Relaxed surfaces of CaHf31C16N16 (R3m)

Miller indices refer to the conventional cell with roughly a = 13.0 Å, c = 15.9 Å. A slab's termination, or an adsorbate's site, needn't be the most stable one. Unless it was free, the lattice is the bulk crystal's, which may come from another functional.

A (10-11) slab (32 C, 2 Ca, 62 Hf and 32 N atoms), relaxed in r2SCAN with the first 64 atoms held:
128
Lattice="9.1904 0 0 -0.0021 9.1904 0 0 0 31.1438" pbc="T T F"
N 2.302 0.002 12.12
C 6.885 0.002 12.119
Hf 9.178 0.013 12.119
Hf 2.282 2.311 12.133
N 4.592 2.301 12.12
Hf 6.902 2.287 12.106
C 9.188 2.306 12.119
Hf 0.011 4.587 12.109
C 2.295 4.598 12.12
Hf 4.577 4.613 12.135
N 6.889 4.598 12.12
Hf 2.304 6.885 12.106
C 4.591 6.895 12.12
Hf 6.878 6.908 12.133
N 9.186 6.888 12.12
Hf 4.601 9.178 12.109
C 9.187 0.004 14.346
Hf 2.269 0.014 14.443
N 4.592 0.003 14.411
Hf 0.008 2.276 14.407
C 2.295 2.301 14.417
Hf 4.579 2.311 14.43
N 6.888 2.302 14.415
Hf 2.304 4.585 14.408
C 4.591 4.598 14.417
Hf 6.878 4.611 14.43
N 9.186 4.598 14.411
N 2.293 6.896 14.418
Hf 4.604 6.886 14.408
C 6.888 6.895 14.417
Hf 9.174 6.922 14.443
Hf 6.913 9.182 14.407
C 2.365 0.004 16.716
Hf 4.593 0.014 16.725
N 6.798 0.002 16.713
Ca 9.152 0.038 16.75
Hf 2.304 2.276 16.704
C 4.592 2.307 16.715
Hf 6.878 2.312 16.728
N 9.188 2.392 16.713
N 2.3 4.599 16.715
Hf 4.601 4.588 16.7
C 6.882 4.598 16.715
Hf 9.176 4.597 16.725
C 9.185 6.825 16.716
Hf 2.267 6.922 16.727
N 4.59 6.889 16.715
Hf 6.913 6.886 16.704
C 4.592 0.004 19.019
Hf 6.878 0.017 19.024
N 2.296 2.303 19.014
Hf 4.605 2.289 19
C 6.887 2.303 19.014
Hf 9.173 2.313 19.024
Hf 2.28 4.612 19.023
N 4.59 4.6 19.014
Hf 6.9 4.585 19
C 9.186 4.599 19.019
Hf 0.006 6.886 18.988
C 2.293 6.896 19.013
Hf 4.577 6.909 19.023
N 6.886 6.894 19.014
Hf 2.302 9.183 18.988
N 9.188 0.002 19.104
Ca 9.155 0.036 7.177
C 2.388 0.02 7.53
C 4.588 2.325 7.544
C 6.864 4.602 7.544
C 9.169 6.802 7.53
Hf 4.599 0.005 7.63
Hf 6.868 2.322 7.643
N 0.006 2.406 7.556
N 2.319 4.592 7.573
Hf 9.184 4.591 7.63
Hf 2.29 6.899 7.629
N 4.597 6.871 7.573
N 6.782 9.184 7.556
Hf 2.324 2.29 7.656
Hf 4.6 4.589 7.668
Hf 6.899 6.865 7.656
C 4.593 0.003 9.814
Hf 6.92 0.018 9.837
N 2.301 2.299 9.77
C 6.888 2.302 9.801
Hf 9.172 2.271 9.837
N 4.592 4.597 9.782
C 9.187 4.598 9.814
Hf 0.01 6.929 9.803
C 2.289 6.9 9.793
N 6.89 6.889 9.77
Hf 2.259 9.179 9.803
N 9.188 0.003 9.859
Hf 4.617 2.266 9.87
Hf 2.265 4.616 9.874
Hf 6.923 4.573 9.87
Hf 4.572 6.925 9.874
C 6.889 0.004 21.339
Hf 9.16 0.031 21.292
Hf 2.267 2.324 21.272
Hf 6.908 2.282 21.266
C 9.186 2.302 21.339
Hf 0.016 4.58 21.263
C 2.293 4.599 21.334
Hf 4.563 4.626 21.266
Hf 2.309 6.88 21.264
C 4.59 6.897 21.334
Hf 6.864 6.923 21.272
Hf 4.608 9.174 21.263
N 2.288 0.007 21.369
N 4.587 2.305 21.364
N 6.885 4.603 21.364
N 9.182 6.902 21.369
Hf 2.283 0.017 23.488
Hf 0.002 2.299 23.51
Hf 4.578 2.315 23.478
Hf 2.3 4.594 23.501
Hf 6.874 4.612 23.478
Hf 4.595 6.89 23.501
Hf 9.172 6.908 23.488
Hf 6.889 9.188 23.51
N 4.58 0.015 23.577
C 2.302 2.295 23.62
N 6.877 2.313 23.589
C 4.598 4.591 23.606
N 9.175 4.61 23.577
N 2.283 6.906 23.588
C 6.894 6.888 23.62
C 0.002 9.186 23.628

A (10-11) slab (32 C, 2 Ca, 62 Hf and 32 N atoms), relaxed in r2SCAN with the first 64 atoms held:
128
Lattice="9.1904 0 0 -0.0021 9.1904 0 0 0 31.1628" pbc="T T F"
N 4.592 0.003 12.123
C 9.187 0.004 12.059
Hf 0.008 2.276 12.119
C 2.295 2.301 12.129
Hf 4.579 2.311 12.143
N 6.888 2.302 12.127
Hf 2.304 4.585 12.12
C 4.591 4.598 12.129
Hf 6.878 4.611 12.143
N 9.186 4.598 12.123
N 2.293 6.896 12.13
Hf 4.604 6.886 12.12
C 6.888 6.895 12.129
Hf 6.913 9.182 12.119
Hf 2.269 0.014 12.156
Hf 9.174 6.922 12.156
C 2.365 0.004 14.428
Hf 4.593 0.014 14.438
N 6.798 0.002 14.426
Hf 2.304 2.276 14.416
C 4.592 2.307 14.427
Hf 6.878 2.312 14.44
N 9.188 2.392 14.426
N 2.3 4.599 14.427
Hf 4.601 4.588 14.413
C 6.882 4.598 14.427
Hf 9.176 4.597 14.438
C 9.185 6.825 14.428
Hf 2.267 6.922 14.439
N 4.59 6.889 14.427
Hf 6.913 6.886 14.416
Ca 9.152 0.038 14.462
C 4.592 0.004 16.731
Hf 6.878 0.017 16.736
N 2.296 2.303 16.727
Hf 4.605 2.289 16.713
C 6.887 2.303 16.726
Hf 9.173 2.313 16.736
Hf 2.28 4.612 16.736
N 4.59 4.6 16.726
Hf 6.9 4.585 16.713
C 9.186 4.599 16.731
Hf 0.006 6.886 16.7
C 2.293 6.896 16.725
Hf 4.577 6.909 16.736
N 6.886 6.894 16.727
Hf 2.302 9.183 16.7
N 9.188 0.002 16.816
N 2.3 0.004 19.023
C 6.882 0.004 19.022
Hf 9.176 0.015 19.021
Hf 2.28 2.313 19.035
N 4.59 2.303 19.023
Hf 6.9 2.29 19.008
C 9.186 2.308 19.022
Hf 0.009 4.589 19.012
C 2.292 4.6 19.023
Hf 4.575 4.615 19.038
N 6.886 4.6 19.023
Hf 2.302 6.887 19.009
C 4.589 6.897 19.023
Hf 6.876 6.91 19.035
N 9.184 6.891 19.023
Hf 4.599 9.18 19.012
C 4.584 0.012 7.533
C 6.88 2.31 7.522
C 9.178 4.607 7.533
C 2.285 6.904 7.523
Hf 6.877 0.011 7.633
N 2.304 2.292 7.554
Hf 9.179 2.313 7.633
Hf 2.288 4.605 7.643
N 4.601 4.589 7.567
Hf 4.584 6.901 7.643
N 6.897 6.885 7.554
N 0.004 9.185 7.555
Hf 4.603 2.291 7.666
Hf 6.899 4.587 7.666
Hf 0.007 6.879 7.656
Hf 2.309 9.181 7.656
N 2.295 0 9.775
C 6.89 0.004 9.804
Hf 9.167 0.023 9.847
N 4.594 2.297 9.781
C 9.186 2.301 9.804
C 2.292 4.599 9.81
N 6.892 4.596 9.781
N -0.002 6.895 9.775
C 4.589 6.898 9.81
Hf 2.274 2.32 9.877
Hf 6.913 2.276 9.869
Hf 0.022 4.575 9.874
Hf 4.57 4.62 9.885
Hf 2.315 6.873 9.871
Hf 6.869 6.916 9.877
Hf 4.613 9.167 9.874
Hf 2.225 0.022 21.333
C 9.183 0.007 21.302
Hf 0.007 2.244 21.302
C 2.293 2.299 21.346
Hf 4.566 2.314 21.273
Hf 2.3 4.581 21.268
C 4.59 4.6 21.333
Hf 6.876 4.623 21.273
Hf 4.608 6.89 21.268
C 6.89 6.896 21.346
Hf 9.166 6.966 21.333
Hf 6.945 9.183 21.302
N 4.59 0.006 21.35
N 6.883 2.307 21.367
N 9.183 4.6 21.35
N 2.286 6.902 21.378
Hf 4.594 0.012 23.482
Hf 2.317 2.295 23.506
Hf 6.863 2.327 23.478
Hf 4.594 4.596 23.498
Hf 9.178 4.596 23.482
Hf 2.282 6.907 23.494
Hf 6.894 6.873 23.506
N 6.769 0.022 23.584
C 4.599 2.31 23.597
N 9.168 2.422 23.584
N 2.3 4.603 23.57
C 6.88 4.591 23.597
C 0.002 6.791 23.613
N 4.586 6.889 23.57
C 2.397 9.187 23.613
Ca 9.152 0.039 23.956
